Relaxed point defects in Hg2ZnSe3 (Cc)

Each is one defect in a periodic cell, named by the atoms that it adds and removes. Nearby atoms may have rearranged, and its site needn't be the most stable one. Unless it was free, the lattice is the bulk crystal's, which may come from another functional.

One interstitial F atom (FHg16Se24Zn8, charge +1), loosely relaxed in r2SCAN+rVV10:
49
Lattice="-6.0222 6.3553 6.8754 -6.0222 -6.3553 6.8754 8.5578 6.3553 6.8797" pbc="T T T"
Se 0.033 1.327 3.165
Hg -1.043 -1.069 3.542
Se -0.772 2.508 5.192
Se -4.843 0.967 5.93
Se -4.851 -2.966 6.138
Se 2.569 5.238 6.141
Se -1.03 -1.326 6.213
Se -4.75 5.31 6.266
Hg -2.341 0.88 6.767
Hg 1.423 2.974 6.829
Zn -6 -0.949 6.909
Zn 4.853 5.317 6.985
F -1.653 3.656 7.064
Zn -2.462 5.387 7.093
Se -5.879 -0.71 9.344
Se -2.267 1.132 9.428
Se 4.971 5.476 9.42
Se 1.163 3.024 9.488
Se -2.47 5.574 9.513
Se -2.47 -3.437 9.623
Se -6.076 3.029 9.573
Se 1.422 7.422 9.554
Hg -7.635 -2.432 9.872
Zn -0.005 1.039 10.307
Hg -3.512 3.296 10.264
Hg 3.691 3.341 10.29
Hg 0.069 5.288 10.274
Hg 0.078 9.547 10.334
Hg -3.295 -1.078 10.359
Zn -7.249 1.065 10.387
Zn 3.715 7.318 10.373
Zn -3.635 7.365 10.636
Se -7.211 0.736 12.817
Se -0.058 0.896 12.792
Se -3.664 3.305 12.943
Se 0.283 5.253 12.975
Se -3.424 7.08 13.017
Se -0.007 9.708 13.004
Hg 2.46 1.174 13.375
Hg -1.146 3.161 13.648
Hg -4.735 1.063 13.756
Hg -8.382 2.855 13.845
Hg 2.488 9.444 13.797
Zn -4.775 5.258 13.89
Hg -0.901 7.402 13.901
Se -4.859 5.435 16.327
Se -1.408 3.069 16.352
Se -1.009 7.448 16.549
Hg -2.414 5.35 17.342

One interstitial F atom (FHg32Se48Zn16, charge -1), relaxed in r2SCAN+rVV10:
97
Lattice="4.7545 0 -13.7529 -14.58 0 -0.0043 -7.29 12.7106 -0.0021" pbc="T T T"
Hg -6.203 7.412 -13.751
Hg -2.623 1.088 -13.747
Hg -13.515 7.398 -13.701
Hg -9.755 9.512 -13.72
Hg -2.508 9.473 -13.744
Zn -10.024 5.681 -13.624
F -10.956 7.34 -12.868
Se -2.568 5.465 -11.301
Se -13.507 11.814 -11.302
Se -6.202 11.812 -11.306
Se -9.753 5.277 -11.188
Se -9.67 1.048 -11.114
Se -2.385 1.085 -11.097
Se -6.19 2.996 -11.106
Se 1.061 3.024 -11.094
Se -6.042 7.436 -11.092
Se -2.593 9.384 -11.093
Se -9.813 9.497 -11.056
Se -13.422 7.455 -11.046
Zn -10.977 7.359 -10.776
Zn -7.369 1.023 -10.314
Zn -0.074 1.017 -10.326
Hg -3.667 3.264 -10.309
Hg -0.113 5.266 -10.278
Zn -3.736 7.379 -10.32
Hg -7.307 9.624 -10.25
Hg -14.662 9.659 -10.256
Hg -3.751 11.635 -10.3
Hg -11.07 11.682 -10.258
Hg -11.007 3.161 -10.232
Hg -7.298 5.243 -10.233
Se -11.077 7.248 -8.068
Se -7.418 0.923 -7.857
Se -0.12 0.901 -7.869
Se -3.758 7.274 -7.862
Se -3.778 3.346 -7.657
Se -11.087 3.316 -7.601
Se -14.531 5.277 -7.634
Se -7.229 5.318 -7.595
Se -14.708 9.719 -7.618
Se -7.425 9.676 -7.61
Se -18.186 11.646 -7.647
Se -10.9 11.651 -7.618
Hg -4.967 1.102 -6.851
Hg -8.534 3.13 -6.865
Hg -1.248 3.088 -6.856
Zn -12.187 5.394 -6.931
Zn -4.909 5.355 -6.866
Hg -15.879 7.45 -6.867
Hg -8.747 7.444 -6.901
Hg -12.129 9.363 -6.943
Zn -15.877 11.717 -6.867
Zn -8.576 11.696 -6.884
Hg -12.276 1.065 -6.799
Hg -4.889 9.453 -6.832
Se -12.223 5.476 -4.472
Se -4.943 5.468 -4.421
Se -15.904 11.812 -4.413
Se -8.602 11.808 -4.426
Se -8.426 7.449 -4.253
Se -12.248 9.424 -4.286
Se -12.088 1.103 -4.165
Se -4.775 1.124 -4.205
Se -8.619 3.043 -4.209
Se -1.29 3.014 -4.217
Se -15.7 7.45 -4.216
Se -4.949 9.398 -4.192
Hg -2.467 5.274 -3.461
Zn -13.359 7.411 -3.494
Zn -6.116 7.388 -3.454
Hg -13.428 11.665 -3.464
Zn -9.757 1.031 -3.436
Zn -2.463 1.023 -3.438
Hg -13.349 3.318 -3.363
Hg -6.098 3.298 -3.398
Hg -9.787 5.318 -3.412
Hg -9.74 9.605 -3.412
Hg -6.157 11.634 -3.405
Hg -16.998 9.607 -3.343
Se -13.359 7.334 -1.064
Se -9.827 0.947 -0.977
Se -2.447 0.881 -0.989
Se -6.159 7.283 -1.005
Se -6.169 3.339 -0.755
Se -16.999 5.214 -0.836
Se -9.606 5.259 -0.769
Se -9.799 9.694 -0.772
Se -20.569 11.679 -0.76
Se -13.243 11.697 -0.815
Se -13.538 3.531 -0.748
Se -17.097 9.708 -0.733
Hg -14.543 1.21 -0.032
Hg -3.632 3.024 -0.003
Hg -11.047 3.124 -0.014
Zn -7.295 5.362 -0.003
Zn -18.248 11.706 -0.017
Zn -10.942 11.703 -0.006
